Relaxed surfaces of AgAu3Sc4O8 (R-3m)

Miller indices refer to the conventional cell with roughly a = 6.5 Å, c = 18.4 Å. A slab's termination, or an adsorbate's site, needn't be the most stable one. Unless it was free, the lattice is the bulk crystal's, which may come from another functional.

A (10-11) slab (2 Ag, 6 Au, 16 O and 8 Sc atoms), relaxed in r2SCAN with the first 16 atoms held:
32
Lattice="6.4481 0 0 -3.2241 6.4042 0 0 0 24.1134" pbc="T T F"
O 3.224 1.947 10.102
O 0 2.017 10.095
Ag 0 0 10.708
Au 3.224 0 10.708
Sc -1.612 3.202 10.708
Sc 1.612 3.202 10.708
O 3.224 4.387 11.32
O 0 4.457 11.314
O 1.6 2.765 12.793
O 4.848 2.765 12.793
Au 1.612 0.812 13.379
Au 4.836 0.812 13.379
Sc 0 4.014 13.379
Sc 3.224 4.014 13.379
O -1.6 5.263 13.965
O 1.6 5.263 13.965
O 1.6 1.135 7.539
O 4.848 1.135 7.539
Sc 0 2.232 8.111
Sc 3.224 2.183 8.097
Au -1.634 5.586 8.103
Au 1.634 5.586 8.103
O -1.635 3.599 8.581
O 1.635 3.599 8.581
O 0 3.605 15.467
O 3.224 3.664 15.479
Ag 3.224 1.602 15.939
Au 0 1.639 15.992
Sc -1.615 5.013 15.987
Sc 1.615 5.013 15.987
O 0 6.009 16.597
O 3.224 6.103 16.563

A (10-14) slab (3 Ag, 9 Au, 24 O and 12 Sc atoms), relaxed in r2SCAN:
48
Lattice="6.4481 0 0 0 9.6429 0 0 0 25.5457" pbc="T T F"
O 0.787 0.167 7.457
O 3.638 1.243 7.737
Sc 1.86 1.725 7.741
Au 1.223 7.938 8.078
O 1.541 6.101 8.974
O 1.565 3.339 9.109
O 4.814 6.055 9.087
Au 3.406 9.616 9.262
Ag 6.1 0.441 9.365
Sc 3.236 4.828 9.386
Sc 6.347 4.764 9.4
O 4.779 3.506 9.528
O 3.191 8.344 10.831
Au 1.568 2.121 10.851
Sc 4.807 7.011 10.927
Sc 1.547 7.05 10.939
O 6.384 8.32 10.877
Au 4.752 2.201 11.049
O 6.445 5.609 11.228
O 3.138 5.664 11.181
O 1.577 0.891 12.524
O 4.764 0.864 12.58
Au 0.008 4.312 12.773
Ag 3.156 4.312 12.773
Sc 3.177 9.133 12.773
Sc 6.388 9.133 12.773
O 1.577 7.733 13.021
O 4.764 7.76 12.966
O 6.445 3.014 14.318
O 3.138 2.96 14.365
Au 4.752 6.423 14.497
Sc 1.547 1.573 14.607
Sc 4.807 1.612 14.619
O 3.191 0.28 14.714
O 6.384 0.304 14.668
Au 1.568 6.502 14.695
O 4.779 5.118 16.018
Sc 6.347 3.859 16.146
Sc 3.236 3.796 16.159
Ag 6.1 8.183 16.18
Au 3.406 8.651 16.283
O 1.565 5.285 16.437
O 4.814 2.568 16.458
O 1.541 2.523 16.572
Au 1.223 0.686 17.468
Sc 1.86 6.899 17.804
O 3.638 7.38 17.809
O 0.787 8.457 18.089

A (11-20) slab (4 Ag, 12 Au, 32 O and 16 Sc atoms), relaxed in r2SCAN with the first 24 atoms held:
64
Lattice="7.1699 0 0 1.371 9.545 0 0 0 27.7962" pbc="T T F"
O 3.981 1.322 12.274
Sc 2.135 2.386 12.286
Au 5.72 2.386 12.286
O 7.459 3.451 12.298
O 1.082 6.094 12.298
Au 2.821 7.159 12.286
Sc 6.406 7.159 12.286
O 4.56 8.223 12.274
Ag 0 0 13.898
Sc 3.585 0 13.898
O 1.801 1.094 13.898
O 2.521 3.726 13.898
Sc 0.685 4.772 13.898
Au 4.27 4.772 13.898
O 6.02 5.819 13.898
O 6.74 8.451 13.898
O 3.981 1.322 15.522
Sc 2.135 2.386 15.51
Au 5.72 2.386 15.51
O 7.459 3.451 15.498
O 1.082 6.094 15.498
Au 2.821 7.159 15.51
Sc 6.406 7.159 15.51
O 4.56 8.223 15.522
O 1.859 0.991 7.481
O 6.682 8.554 7.481
Ag 0 0 7.594
Sc 3.585 0 7.666
O 3.928 1.341 9.11
Sc 1.893 2.239 9.089
Au 5.696 2.338 9.139
O 7.411 3.346 9.148
O 1.13 6.199 9.148
Au 2.845 7.207 9.139
Sc 6.648 7.306 9.089
O 4.613 8.204 9.11
O 2.478 3.625 10.598
Sc 0.685 4.772 10.558
O 6.063 5.92 10.598
Au 0 0 10.741
Sc 3.585 0 10.731
O 1.744 1.007 10.718
Ag 4.27 4.772 10.703
O 6.797 8.538 10.718
Ag 4.27 4.772 17.004
O 2.476 3.725 17.084
Sc 0.685 4.772 17.066
O 6.065 5.82 17.084
Au 0 0 17.158
Sc 3.585 0 17.232
O 1.737 1.1 17.199
O 6.804 8.445 17.199
O 4.001 1.44 18.619
Au 5.725 2.448 18.647
Au 2.816 7.097 18.647
O 4.54 8.105 18.619
Sc 2.363 2.545 18.696
O 7.51 3.431 18.731
O 1.031 6.114 18.731
Sc 6.178 7 18.696
Sc 0.685 4.772 20.15
O 2.461 3.831 20.306
Au 4.27 4.772 20.261
O 6.08 5.714 20.306

A (20-25) slab (5 Ag, 15 Au, 40 O and 20 Sc atoms), relaxed in r2SCAN with the first 22 atoms held:
80
Lattice="6.4481 0 0 -3.2241 15.3888 0 0 0 26.018" pbc="T T F"
O 0 7.704 10.948
Au 0 3.377 11.897
Ag 3.224 3.377 11.897
Au -1.612 11.072 11.897
Au 1.612 11.072 11.897
O 3.224 14.439 12.846
O 1.624 6.694 12.893
O 4.824 6.694 12.893
O 0 14.376 12.876
Sc 1.612 0.374 13.009
Sc 4.836 0.374 13.009
Sc 0 8.069 13.009
Sc 3.224 8.069 13.009
O 0 1.762 13.141
O -1.624 9.444 13.125
O 1.624 9.444 13.125
O 3.224 1.699 13.172
Au 1.612 5.066 14.121
Au 4.836 5.066 14.121
Au 0 12.76 14.121
Ag 3.224 12.76 14.121
O 0 8.433 15.07
Ag 0 0.32 8.006
Au 3.224 0.271 8.163
O 3.224 11.001 8.438
O 1.612 3.347 8.474
O 4.836 3.347 8.474
O 0 11.062 8.456
O 0 13.635 8.616
Sc 0 4.67 8.715
Sc 3.224 4.696 8.72
O 1.599 5.963 8.723
O 4.849 5.963 8.723
Sc -1.619 12.19 8.718
Sc 1.619 12.19 8.718
O 3.224 13.638 8.682
Au 1.595 1.803 9.716
Au 4.853 1.803 9.716
Ag 0 9.424 9.737
Au 3.224 9.427 9.687
O 0 5.014 10.727
O 3.224 5.075 10.701
Sc 1.616 6.442 10.682
Sc 4.832 6.442 10.682
O -1.599 12.725 10.706
O 1.599 12.725 10.706
Sc 0 14.103 10.762
Sc 3.224 14.098 10.768
O 1.615 0.093 10.884
O 4.833 0.093 10.884
O 3.224 7.81 10.914
O 1.602 0.627 15.105
O 4.846 0.627 15.105
O 3.224 8.327 15.093
Sc 0 1.973 15.329
Sc 3.224 1.969 15.332
O 1.607 3.395 15.268
O 4.841 3.395 15.268
Sc -1.607 9.741 15.256
Sc 1.607 9.741 15.256
O 0 11.127 15.329
O 3.224 11.054 15.375
Au 3.224 6.585 16.23
Ag 0 6.658 16.279
Au -1.634 14.389 16.32
Au 1.634 14.389 16.32
O 0 2.45 17.263
O 3.224 2.482 17.275
Sc 1.588 3.761 17.291
Sc 4.86 3.761 17.291
Sc 3.224 11.624 17.316
Sc 0 11.686 17.3
O -1.565 10.224 17.42
O 1.565 10.224 17.42
O 3.224 5.074 17.488
O 0 5.06 17.559
O -1.631 12.822 17.581
O 1.631 12.822 17.581
Au 1.771 8.186 17.837
Au 4.677 8.186 17.837

A (11-20) slab (8 Ag, 24 Au, 64 O and 32 Sc atoms), relaxed in r2SCAN:
128
Lattice="7.1699 0 0 2.742 19.09 0 0 0 27.7962" pbc="T T F"
O 1.895 0.936 7.523
O 2.494 3.905 7.538
O 6.107 5.734 7.46
O 8.092 18.089 7.497
Sc 0.727 4.833 7.644
Au 4.296 4.815 7.55
Ag 2.783 19.063 7.634
Sc 6.346 19.034 7.684
Sc 2.172 2.393 8.918
O 7.467 3.463 9.033
O 4.022 1.307 9.114
Au 5.745 2.384 9.082
O 1.024 6.145 9.093
Sc 6.136 6.948 9.113
O 5.211 11.06 9.073
Au 7.012 11.962 9.134
O 8.818 12.848 9.097
Sc 8.075 16.9 9.136
O 6.014 17.721 9.145
Au 2.816 7.12 9.156
O 4.541 8.13 9.165
O 2.516 15.725 9.181
Au 4.235 16.733 9.178
Sc 3.41 11.914 9.253
Sc 5.041 9.591 10.498
Sc 9.125 14.292 10.536
O 6.799 8.425 10.561
O 7.415 15.487 10.589
Au 0.025 0.053 10.74
O 1.774 1.068 10.664
O 2.458 3.654 10.665
Sc 0.741 4.774 10.748
O 6.057 5.786 10.734
Au 8.526 9.49 10.658
O 3.095 10.562 10.695
O 3.815 13.227 10.665
Ag 5.622 14.361 10.721
Ag 4.26 4.704 10.751
O 8.185 18.114 10.773
Sc 6.286 19.082 10.773
O 4.588 8.238 12.219
O 5.343 10.871 12.239
O 3.982 1.32 12.314
Sc 2.134 2.383 12.279
Au 5.721 2.388 12.319
O 7.462 3.454 12.313
O 1.099 6.103 12.318
Au 2.847 7.174 12.286
Sc 6.422 7.193 12.275
Sc 3.501 11.931 12.314
Au 7.083 11.93 12.281
O 8.823 12.991 12.291
O 2.412 15.633 12.276
Au 4.156 16.691 12.315
Sc 7.742 16.669 12.301
O 5.904 17.76 12.324
Sc 4.948 9.538 13.821
Sc 9.225 14.324 13.85
O 1.795 1.094 13.902
O 2.519 3.726 13.901
Au 4.266 4.774 13.899
Sc 7.854 4.779 13.946
O 6.013 5.822 13.88
O 6.734 8.444 13.889
Ag 8.535 9.541 13.882
O 3.166 10.639 13.894
O 3.89 13.271 13.895
Au 5.637 14.319 13.897
O 7.384 15.367 13.917
O 8.105 17.989 13.907
Ag 9.906 19.086 13.914
Sc 6.319 19.083 13.976
Sc 2.13 2.386 15.482
Au 5.712 2.385 15.516
O 7.452 3.446 15.505
O 1.041 6.088 15.52
Au 2.785 7.146 15.481
Sc 6.371 7.124 15.496
O 4.533 8.215 15.473
O 5.353 10.865 15.482
Sc 3.505 11.928 15.517
Au 7.092 11.933 15.477
O 8.833 12.999 15.483
O 2.47 15.648 15.479
Au 4.218 16.719 15.511
Sc 7.793 16.738 15.521
O 3.972 1.326 15.557
O 5.959 17.783 15.578
O 6.814 8.569 17.023
Sc 4.915 9.537 17.023
Ag 5.631 14.249 17.045
Sc 2.112 14.319 17.049
O 1.724 1.017 17.101
O 2.444 3.682 17.131
Ag 4.251 4.816 17.075
Au 1.396 9.598 17.056
O 3.145 10.613 17.132
O 3.829 13.199 17.132
O 7.428 15.331 17.063
Au 9.897 19.035 17.138
O 6.044 5.942 17.208
O 8.17 17.97 17.235
Sc 3.67 0.046 17.298
Sc 7.754 4.747 17.26
Sc 2.039 2.369 18.543
O 1.145 6.18 18.615
Au 2.864 7.188 18.618
Au 4.187 16.665 18.641
O 5.912 17.675 18.632
O 3.84 1.515 18.723
Au 5.641 2.417 18.662
O 7.447 3.303 18.699
Sc 6.704 7.355 18.66
O 4.643 8.176 18.652
O 5.393 10.852 18.683
Au 7.116 11.929 18.715
O 2.395 15.69 18.703
Sc 7.507 16.493 18.683
O 8.838 13.008 18.763
Sc 3.543 11.938 18.878
Sc 4.975 9.489 20.112
Ag 1.412 9.519 20.162
Sc 2.098 14.378 20.152
Au 5.667 14.36 20.246
O 6.721 8.544 20.299
O 3.266 10.481 20.274
O 3.865 13.45 20.258
O 7.478 15.279 20.336
